Relaxed structures: Pmmn TaNi3(001) on C2/m CuAl(10-1)

2 cells of TaNi3(001) on 1 of CuAl(10-1), with [100] along [010]; the film is strained by −2.9% and −3.2% in the plane and +2.9% along its normal. The learned potential PET-MAD placed the film on the substrate, for up to three pairs of terminations. DFT then relaxed up to 6 Å on each side of the interface, with the rest of the substrate held and the rest of the film rigid, and the same atoms of each slab alone.

The interface (20 Al, 20 Cu, 36 Ni and 12 Ta atoms), relaxed in r2SCAN+rVV10:
88
Lattice="4.0622 0 0 0 9.7954 0 0 0 40.32" pbc="T T F"
Al 4.061 8.262 7.048
Cu 4.061 1.041 7.301
Al 0 3.603 7.808
Al 2.03 9.745 8.066
Cu 2.031 2.34 8.175
Cu 2.031 4.844 8.387
Cu 2.03 7.388 8.38
Al 0 6.134 8.987
Cu 4.061 8.735 9.459
Al 0 1.433 9.689
Al 2.031 3.332 10.386
Cu 2.03 5.993 10.596
Al 2.03 8.627 10.888
Al 0.001 4.902 11.63
Cu 4.061 7.27 11.561
Cu 4.06 9.794 11.737
Cu 4.062 2.54 11.875
Al 2.031 1.212 12.484
Cu 2.031 3.843 12.795
Al 2.031 6.436 13.006
Al 0 8.278 13.768
Cu 0 1.076 13.979
Al 0 3.706 14.29
Cu 2.031 2.39 14.958
Al 2.031 0.023 15.07
Cu 2.031 4.931 15.071
Cu 2.03 7.439 15.226
Al 4.061 6.09 15.945
Cu 4.061 8.784 16.168
Al 4.061 1.561 16.41
Al 2.03 3.459 17.112
Cu 2.03 5.995 17.382
Al 2.03 8.675 17.625
Cu 4.06 7.372 18.332
Cu 4.06 0.039 18.498
Cu 4.06 2.556 18.591
Al 4.06 4.995 18.706
Al 2.029 1.273 19.325
Cu 2.029 3.793 19.486
Al 2.029 6.823 19.697
Ni 4.059 1.147 20.796
Ni 4.059 8.462 20.829
Ni 4.059 3.63 20.885
Ni 4.059 6.083 20.942
Ni 2.028 2.366 21.591
Ta 2.028 4.836 21.938
Ni 2.028 7.294 21.905
Ta 2.028 9.697 21.862
Ta 4.059 2.382 23.142
Ta 4.059 7.295 23.265
Ni 4.059 4.83 23.384
Ni 4.059 9.742 23.353
Ni 2.028 1.157 24.101
Ni 2.028 3.595 24.132
Ni 2.028 6.036 24.178
Ni 2.028 8.54 24.154
Ni 4.059 1.176 25.53
Ni 4.059 3.596 25.543
Ni 4.059 6.066 25.574
Ni 4.059 8.506 25.564
Ni 2.028 2.386 26.305
Ni 2.028 7.284 26.305
Ta 2.028 4.834 26.499
Ta 2.028 9.732 26.499
Ta 4.059 2.385 27.838
Ta 4.059 7.283 27.838
Ni 4.059 4.834 28.032
Ni 4.059 9.732 28.032
Ni 2.027 1.142 28.76
Ni 2.029 3.63 28.759
Ni 2.027 6.04 28.76
Ni 2.029 8.528 28.759
Ni 4.061 1.171 30.181
Ni 4.061 3.599 30.18
Ni 4.061 6.068 30.181
Ni 4.061 8.497 30.18
Ni 2.029 2.386 30.856
Ni 2.029 7.283 30.856
Ta 2.031 4.835 31.16
Ta 2.031 9.733 31.16
Ta 0.001 2.386 32.419
Ta 0.001 7.284 32.419
Ni 4.06 4.833 32.693
Ni 4.06 9.731 32.693
Ni 2.029 1.15 33.343
Ni 2.027 3.621 33.344
Ni 2.029 6.047 33.343
Ni 2.027 8.519 33.344

The slab of C2/m CuAl(10-1) alone (20 Al and 20 Cu atoms), relaxed in r2SCAN+rVV10:
40
Lattice="4.0622 0 0 0 9.7954 0 0 0 25.92" pbc="T T F"
Al 4.061 8.262 6.622
Cu 4.061 1.041 6.875
Al 0 3.603 7.381
Al 2.03 9.745 7.64
Cu 2.031 2.34 7.749
Cu 2.031 4.844 7.961
Cu 2.03 7.388 7.954
Al 0 6.134 8.56
Cu 4.061 8.735 9.032
Al 0 1.433 9.262
Al 2.031 3.332 9.96
Cu 2.03 5.993 10.17
Al 2.03 8.627 10.461
Cu 4.061 7.27 11.135
Al 0.001 4.902 11.204
Cu 4.06 9.794 11.31
Cu 4.062 2.54 11.449
Al 2.031 1.212 12.058
Cu 2.031 3.843 12.369
Al 2.031 6.436 12.58
Al 0 8.278 13.341
Cu 0 1.076 13.553
Al 0 3.706 13.863
Cu 2.031 2.397 14.505
Cu 2.031 4.932 14.628
Al 2.031 0.024 14.71
Cu 2.031 7.445 14.79
Al 0 6.1 15.496
Cu 0 8.733 15.769
Al 0 1.619 15.98
Al 2.031 3.495 16.704
Cu 2.031 5.994 16.912
Al 2.031 8.585 17.371
Cu 0 0.086 17.998
Cu 0 7.337 17.973
Cu 0 2.587 18.196
Al 0 4.986 18.33
Al 2.031 1.345 18.608
Cu 2.031 3.887 19.103
Al 2.031 6.449 19.352

The strained slab of Pmmn TaNi3(001) alone (36 Ni and 12 Ta atoms), relaxed in r2SCAN+rVV10:
48
Lattice="4.0622 0 0 0 9.7954 0 0 0 25.6" pbc="T T F"
Ni 4.055 1.165 6.581
Ni 4.055 3.617 6.581
Ni 4.055 6.063 6.581
Ni 4.055 8.515 6.581
Ni 2.023 2.391 7.167
Ni 2.023 7.289 7.167
Ta 2.023 4.84 7.542
Ta 2.023 9.738 7.542
Ta 4.054 2.391 8.747
Ta 4.054 7.289 8.747
Ni 4.054 4.84 9.098
Ni 4.054 9.738 9.098
Ni 2.023 1.163 9.769
Ni 2.023 3.619 9.769
Ni 2.023 6.061 9.769
Ni 2.023 8.517 9.769
Ni 4.054 1.185 11.197
Ni 4.054 3.597 11.197
Ni 4.054 6.082 11.197
Ni 4.054 8.495 11.197
Ni 2.023 2.391 11.937
Ni 2.023 7.289 11.937
Ta 2.023 4.84 12.132
Ta 2.023 9.737 12.132
Ta 4.054 2.391 13.47
Ta 4.054 7.288 13.47
Ni 4.054 4.84 13.665
Ni 4.054 9.738 13.665
Ni 2.023 1.147 14.392
Ni 2.024 3.635 14.391
Ni 2.023 6.045 14.392
Ni 2.024 8.533 14.391
Ni 4.056 1.176 15.814
Ni 4.056 3.604 15.813
Ni 4.056 6.074 15.814
Ni 4.056 8.502 15.813
Ni 2.025 2.391 16.489
Ni 2.025 7.289 16.489
Ta 2.027 4.84 16.793
Ta 2.027 9.738 16.793
Ta 4.059 2.392 18.051
Ta 4.059 7.289 18.051
Ni 4.055 4.838 18.325
Ni 4.055 9.736 18.325
Ni 2.024 1.155 18.975
Ni 2.023 3.627 18.977
Ni 2.024 6.053 18.975
Ni 2.023 8.524 18.977

The interface (20 Al, 20 Cu, 36 Ni and 12 Ta atoms), relaxed in r2SCAN+rVV10:
88
Lattice="4.0622 0 0 0 9.7954 0 0 0 40.32" pbc="T T F"
Cu 2.03 6.043 7.071
Al 2.03 8.544 7.582
Al 4.062 4.831 7.764
Cu 0 7.257 7.876
Cu 4.062 9.779 8.124
Cu 0 2.511 8.359
Al 2.032 1.268 8.725
Cu 2.03 3.859 8.946
Al 2.03 6.321 9.425
Al 4.061 8.22 10.087
Cu 4.061 1.043 10.37
Al 0 3.772 10.541
Cu 2.03 2.398 11.217
Al 2.032 0.008 11.341
Cu 2.029 4.889 11.426
Cu 2.031 7.441 11.593
Al 0 6.117 12.182
Cu 0 8.748 12.493
Al 0 1.545 12.704
Al 2.031 3.388 13.466
Cu 2.031 5.981 13.677
Al 2.031 8.611 13.988
Al 0 4.931 14.742
Cu 0 7.308 14.651
Cu 0 0.025 14.805
Cu 0 2.54 14.879
Al 2.032 1.231 15.649
Cu 2.032 3.91 15.861
Al 2.032 6.465 16.13
Al 0.001 8.326 16.877
Cu 0.001 1.073 17.086
Al 0.001 3.668 17.145
Al 2.032 0.069 18.34
Cu 2.032 2.515 18.294
Cu 2.033 4.969 18.254
Cu 2.033 7.483 18.3
Al 0.002 6.388 19.138
Cu 0.002 8.757 19.315
Al 0.001 1.397 19.493
Al 0.003 3.964 19.622
Ni 2.033 6.181 20.636
Ni 2.033 8.667 20.73
Ni 2.033 1.326 20.767
Ni 2.034 3.727 20.885
Ni 0.002 0.112 21.566
Ni 0.002 5.072 21.64
Ta 0.002 7.483 21.823
Ta 0.002 2.565 21.993
Ta 2.033 0.126 23.081
Ta 2.034 5.041 23.103
Ni 2.033 7.488 23.304
Ni 2.033 2.584 23.385
Ni 0.002 1.337 24.123
Ni 0.002 3.826 24.124
Ni 0.002 6.276 24.071
Ni 0.002 8.699 24.063
Ni 2.033 1.347 25.51
Ni 2.033 3.831 25.513
Ni 2.033 6.253 25.484
Ni 2.033 8.725 25.478
Ni 0.002 0.139 26.251
Ni 0.002 5.037 26.251
Ta 0.002 2.588 26.445
Ta 0.002 7.485 26.445
Ta 2.033 0.139 27.784
Ta 2.033 5.036 27.784
Ni 2.033 2.588 27.978
Ni 2.033 7.485 27.978
Ni 0.003 1.383 28.704
Ni 0.002 3.793 28.706
Ni 0.003 6.281 28.704
Ni 0.002 8.691 28.706
Ni 2.035 1.352 30.126
Ni 2.035 3.821 30.127
Ni 2.035 6.25 30.126
Ni 2.035 8.719 30.127
Ni 0.004 0.139 30.802
Ni 0.004 5.037 30.802
Ta 0.006 2.588 31.106
Ta 0.006 7.486 31.106
Ta 2.038 0.14 32.365
Ta 2.038 5.037 32.365
Ni 2.034 2.586 32.639
Ni 2.034 7.484 32.639
Ni 0.002 1.374 33.29
Ni 0.003 3.801 33.289
Ni 0.002 6.272 33.29
Ni 0.003 8.698 33.289

The slab of C2/m CuAl(10-1) alone (20 Al and 20 Cu atoms), relaxed in r2SCAN+rVV10:
40
Lattice="4.0622 0 0 0 9.7954 0 0 0 25.92" pbc="T T F"
Cu 2.03 6.043 6.57
Al 2.03 8.544 7.081
Al 4.062 4.831 7.263
Cu 0 7.257 7.375
Cu 4.062 9.779 7.623
Cu 0 2.511 7.858
Al 2.032 1.268 8.224
Cu 2.03 3.859 8.445
Al 2.03 6.321 8.924
Al 4.061 8.22 9.586
Cu 4.061 1.043 9.87
Al 0 3.772 10.04
Cu 2.03 2.398 10.716
Al 2.032 0.008 10.84
Cu 2.029 4.889 10.925
Cu 2.031 7.441 11.092
Al 0 6.117 11.681
Cu 0 8.748 11.992
Al 0 1.545 12.203
Al 2.031 3.388 12.965
Cu 2.031 5.981 13.176
Al 2.031 8.611 13.487
Cu 0 7.304 14.142
Cu 0 0.033 14.262
Al 0 4.924 14.264
Cu 0 2.54 14.401
Al 2.031 1.206 15.125
Cu 2.031 3.861 15.366
Al 2.03 6.441 15.636
Al 4.062 8.367 16.35
Cu 4.061 1.105 16.575
Al 0 3.701 16.771
Cu 2.03 2.463 17.641
Cu 2.033 4.94 17.773
Cu 2.032 7.474 17.79
Al 2.03 0.057 17.924
Al 0.001 6.275 18.448
Cu 0 8.756 18.75
Al 4.061 1.385 19.122
Al 0.023 3.89 19.401

The interface (20 Al, 20 Cu, 36 Ni and 12 Ta atoms), relaxed in r2SCAN+rVV10:
88
Lattice="4.0622 0 0 0 9.7954 0 0 0 40.32" pbc="T T F"
Al 2.026 6.399 6.888
Al 4.061 8.195 7.373
Cu 4.061 1.003 7.723
Al 4.061 3.604 8.136
Al 2.03 9.722 8.47
Cu 2.03 2.321 8.617
Cu 2.029 4.835 8.766
Cu 2.029 7.428 9.093
Al 4.061 6.081 9.509
Cu 4.061 8.745 9.865
Al 4.06 1.45 10.104
Al 2.03 3.339 10.819
Cu 2.031 5.925 11.098
Al 2.031 8.65 11.361
Cu 4.061 7.272 12.002
Al 0.001 4.898 12.144
Cu 4.061 0.006 12.181
Cu 0 2.539 12.265
Al 2.031 1.212 12.948
Cu 2.031 3.843 13.258
Al 2.031 6.436 13.47
Al 0 8.278 14.231
Cu 0 1.076 14.442
Al 4.061 3.752 14.785
Cu 2.03 2.385 15.353
Cu 2.03 4.967 15.529
Al 2.03 0.01 15.584
Cu 2.03 7.437 15.684
Al 4.061 6.117 16.454
Cu 4.06 8.747 16.668
Al 4.061 1.56 16.826
Al 2.029 3.479 17.484
Cu 2.029 6.01 17.957
Al 2.028 8.583 18.204
Cu 4.059 0.071 18.875
Cu 4.058 7.363 18.894
Cu 4.059 2.581 18.971
Al 4.06 5.01 19.09
Al 2.027 1.32 19.647
Cu 2.027 3.793 19.814
Ni 2.025 7.28 20.383
Ni 4.057 1.237 21.135
Ni 4.056 8.564 21.07
Ni 4.057 3.745 21.21
Ni 4.056 6.227 21.171
Ni 2.026 2.463 21.893
Ta 2.025 9.561 21.996
Ta 2.025 5.157 22.061
Ta 4.055 7.406 23.321
Ta 4.056 2.491 23.394
Ni 4.055 0.041 23.506
Ni 4.056 4.961 23.552
Ni 2.024 1.228 24.266
Ni 2.024 3.745 24.28
Ni 2.024 6.186 24.323
Ni 2.024 8.609 24.299
Ni 4.055 1.277 25.702
Ni 4.055 3.717 25.713
Ni 4.055 6.187 25.716
Ni 4.055 8.61 25.704
Ni 2.024 2.499 26.456
Ni 2.024 7.396 26.456
Ta 2.024 0.049 26.651
Ta 2.024 4.947 26.651
Ta 4.055 2.498 27.99
Ta 4.055 7.396 27.99
Ni 4.055 0.049 28.184
Ni 4.055 4.947 28.184
Ni 2.024 1.255 28.911
Ni 2.025 3.743 28.91
Ni 2.024 6.152 28.911
Ni 2.025 8.64 28.91
Ni 4.057 1.283 30.333
Ni 4.057 3.712 30.332
Ni 4.057 6.181 30.333
Ni 4.057 8.609 30.332
Ni 2.025 2.498 31.008
Ni 2.025 7.396 31.008
Ta 2.027 0.05 31.312
Ta 2.027 4.948 31.312
Ta 4.06 2.499 32.57
Ta 4.06 7.397 32.57
Ni 4.056 0.048 32.844
Ni 4.056 4.946 32.844
Ni 2.025 1.262 33.495
Ni 2.024 3.734 33.496
Ni 2.025 6.16 33.495
Ni 2.024 8.632 33.496

The slab of C2/m CuAl(10-1) alone (20 Al and 20 Cu atoms), relaxed in r2SCAN+rVV10:
40
Lattice="4.0622 0 0 0 9.7954 0 0 0 26.88" pbc="T T F"
Al 2.026 6.399 6.95
Al 4.061 8.195 7.435
Cu 4.061 1.003 7.786
Al 4.061 3.604 8.198
Al 2.03 9.722 8.532
Cu 2.03 2.321 8.679
Cu 2.029 4.835 8.829
Cu 2.029 7.428 9.155
Al 4.061 6.081 9.571
Cu 4.061 8.745 9.927
Al 4.06 1.45 10.166
Al 2.03 3.339 10.881
Cu 2.031 5.925 11.16
Al 2.031 8.65 11.423
Cu 4.061 7.272 12.065
Cu 4.061 0.006 12.243
Al 0.001 4.898 12.206
Cu 0 2.539 12.327
Al 2.031 1.212 13.01
Cu 2.031 3.843 13.32
Al 2.031 6.436 13.532
Al 0 8.278 14.293
Cu 0 1.076 14.505
Al 0 3.736 14.846
Cu 2.031 2.404 15.417
Cu 2.031 4.959 15.571
Al 2.031 0.042 15.677
Cu 2.031 7.435 15.796
Al 0 6.059 16.47
Cu 0 8.813 16.666
Al 0 1.627 16.911
Al 2.031 3.515 17.571
Cu 2.031 5.996 18.059
Al 2.031 8.598 18.283
Cu 0 7.339 18.666
Cu 0 0.079 18.91
Cu 0 2.579 19.136
Al 0 4.977 19.185
Al 2.031 1.297 19.489
Cu 2.031 3.813 19.907
